Relaxed point defects in SiC (P63mc)

Each is one defect in a periodic cell, named by the atoms that it adds and removes. Nearby atoms may have rearranged, and its site needn't be the most stable one. Unless it was free, the lattice is the bulk crystal's, which may come from another functional.

Nb in place of one Si atom (C54NbSi53, charge -1, atomic moments summing to 1.4 μB), loosely relaxed in HSE06:
108
Lattice="9.2355 0 0 4.6177 7.9982 0 0 0 15.1058" pbc="T T T"
Si 1.59 2.692 0.01
Si 7.64 2.686 0.003
Si 4.609 7.938 0
C 9.236 1.777 0.56
C 4.617 4.442 0.618
C 7.694 4.454 0.646
C 6.165 7.101 0.645
C 9.232 7.106 0.623
C 12.296 7.1 0.65
C 3.092 1.766 0.653
C 6.14 1.765 0.651
C 10.772 4.459 0.651
Si 3.087 1.776 2.522
Si 6.151 1.774 2.521
Si 9.238 1.779 2.48
Si 4.618 4.444 2.508
Si 7.695 4.45 2.518
Si 10.778 4.451 2.521
Si 6.162 7.106 2.517
Si 9.236 7.11 2.51
Si 12.308 7.107 2.52
C 1.54 0.893 3.132
C 7.704 0.894 3.132
C 3.084 3.559 3.146
C 6.159 3.558 3.143
C 9.239 3.555 3.131
C 4.621 6.222 3.143
C 7.702 6.226 3.15
C 4.621 0.887 3.155
C 10.774 6.226 3.154
Si 1.544 0.896 5.023
Si 4.623 0.894 5.033
Si 7.706 0.896 5.023
Si 3.087 3.561 5.033
Si 6.162 3.561 5.03
Si 9.242 3.558 5.022
Si 4.624 6.225 5.03
Si 7.702 6.226 5.03
Si 10.781 6.226 5.032
C 0.011 0.008 5.646
C 3.087 0.007 5.645
C 6.167 0.009 5.643
C 1.549 2.675 5.649
C 7.706 2.675 5.646
C 9.244 5.34 5.645
C 4.628 2.675 5.657
C 3.088 5.34 5.656
C 6.166 5.341 5.654
Si 0.004 0.006 7.545
Si 3.084 0.003 7.54
Si 6.163 0.005 7.538
Si 1.544 2.671 7.548
Si 7.702 2.669 7.544
Si 6.16 5.335 7.549
Si 9.241 5.338 7.539
Si 4.624 2.672 7.551
Si 3.085 5.336 7.551
C 1.551 0.884 8.153
C 4.621 0.888 8.165
C 7.69 0.886 8.156
C 3.082 3.557 8.178
C 6.161 3.557 8.179
C 9.236 3.569 8.154
C 4.621 6.224 8.178
C 7.698 6.222 8.168
C 10.776 6.225 8.166
Si 1.523 0.899 10.056
Si 4.619 0.887 10.057
Si 7.715 0.898 10.06
Si 9.237 3.535 10.056
Si 3.075 3.551 10.073
Si 6.159 3.551 10.073
Si 4.616 6.225 10.073
Si 7.695 6.22 10.061
Si 10.775 6.223 10.058
C 9.234 1.775 10.595
C 3.079 1.769 10.68
C 6.154 1.769 10.681
C 4.614 4.44 10.69
C 7.697 4.441 10.679
C 10.77 4.446 10.68
C 6.156 7.109 10.68
C 9.232 7.106 10.687
C 12.307 7.109 10.682
Si 3.103 1.784 12.571
Si 6.132 1.779 12.574
Si 4.611 4.438 12.586
Si 7.66 4.45 12.572
Si 10.797 4.459 12.57
Si 6.146 7.074 12.573
Si 9.223 7.099 12.582
Si 12.305 7.084 12.575
Nb 9.247 1.787 12.818
C 4.615 2.65 13.205
C 6.154 5.328 13.203
C 9.226 5.309 13.2
C 12.302 5.334 13.204
C 7.677 7.995 13.2
C 10.76 7.987 13.202
C 1.747 2.784 13.289
C 7.479 2.774 13.285
C 4.605 7.753 13.283
Si 4.614 2.655 15.094
Si 6.157 5.331 15.09
Si 9.23 5.322 15.096
Si 12.304 5.332 15.093
Si 7.687 7.995 15.096
Si 10.771 7.995 15.098

Nb in place of one Si atom (C54NbSi53, charge -3), loosely relaxed in HSE06:
108
Lattice="9.2355 0 0 4.6177 7.9982 0 0 0 15.1058" pbc="T T T"
Si 1.572 2.676 0.033
Si 7.644 2.674 0.02
Si 9.229 5.311 0.004
Si 4.608 7.935 0.011
Si 7.683 7.989 0.003
C 3.087 1.763 0.649
C 6.129 1.757 0.647
C 9.225 1.763 0.563
C 4.61 4.433 0.612
C 7.69 4.445 0.632
C 10.774 4.446 0.649
C 6.163 7.095 0.633
C 9.228 7.097 0.625
C 12.287 7.089 0.646
Si 3.08 1.775 2.518
Si 6.158 1.783 2.522
Si 9.23 1.78 2.478
Si 7.694 4.45 2.509
Si 4.626 4.454 2.503
Si 10.768 4.453 2.519
Si 6.157 7.113 2.508
Si 9.228 7.109 2.508
Si 12.314 7.119 2.522
C 1.537 0.902 3.133
C 4.622 0.895 3.146
C 7.703 0.903 3.13
C 3.085 3.569 3.136
C 6.158 3.566 3.136
C 9.237 3.561 3.135
C 4.619 6.231 3.136
C 7.696 6.229 3.143
C 10.775 6.234 3.145
Si 1.549 0.914 5.017
Si 4.633 0.909 5.019
Si 7.707 0.912 5.015
Si 3.092 3.58 5.019
Si 6.164 3.575 5.017
Si 9.248 3.577 5.018
Si 4.624 6.243 5.018
Si 7.708 6.245 5.018
Si 10.786 6.248 5.019
C 3.093 0.028 5.644
C 6.173 0.029 5.648
C 9.249 5.362 5.644
C 0.016 0.029 5.653
C 4.63 2.692 5.652
C 7.712 2.696 5.653
C 10.79 2.695 5.652
C 6.171 5.36 5.652
C 12.325 5.36 5.653
Si 3.09 0.011 7.534
Si 6.168 0.011 7.537
Si 1.546 2.676 7.547
Si 4.624 2.672 7.543
Si 3.083 5.342 7.545
Si 6.166 5.343 7.548
Si 9.246 5.345 7.535
Si 0.014 0.017 7.552
Si 7.715 2.678 7.552
C 1.562 0.89 8.173
C 4.626 0.887 8.167
C 7.699 0.892 8.169
C 3.085 3.559 8.174
C 6.164 3.557 8.172
C 9.246 3.579 8.173
C 4.622 6.227 8.175
C 7.703 6.227 8.175
C 10.778 6.231 8.167
Si 1.509 0.875 10.085
Si 4.621 0.878 10.056
Si 7.724 0.894 10.067
Si 3.075 3.547 10.064
Si 6.155 3.545 10.066
Si 9.218 3.522 10.092
Si 4.614 6.213 10.069
Si 7.678 6.203 10.07
Si 10.776 6.216 10.056
C 9.236 1.763 10.622
C 3.078 1.761 10.676
C 6.151 1.76 10.68
C 4.608 4.428 10.691
C 7.682 4.43 10.689
C 10.769 4.437 10.676
C 6.149 7.088 10.69
C 9.226 7.092 10.685
C 12.303 7.099 10.681
Si 3.108 1.745 12.565
Si 6.129 1.755 12.571
Si 4.613 4.432 12.586
Si 7.681 4.405 12.575
Si 10.771 4.463 12.565
Si 6.125 7.089 12.575
Si 9.216 7.085 12.582
Si 12.299 7.077 12.571
Nb 9.336 1.838 12.823
C 4.612 2.637 13.195
C 6.157 5.315 13.193
C 9.216 5.307 13.209
C 12.294 5.323 13.193
C 7.675 7.974 13.207
C 10.752 7.971 13.2
C 7.498 2.713 13.291
C 1.77 2.784 13.303
C 4.575 7.786 13.282
Si 4.604 2.644 15.095
Si 6.155 5.324 15.091
Si 12.296 5.32 15.091
Si 10.758 7.978 15.104
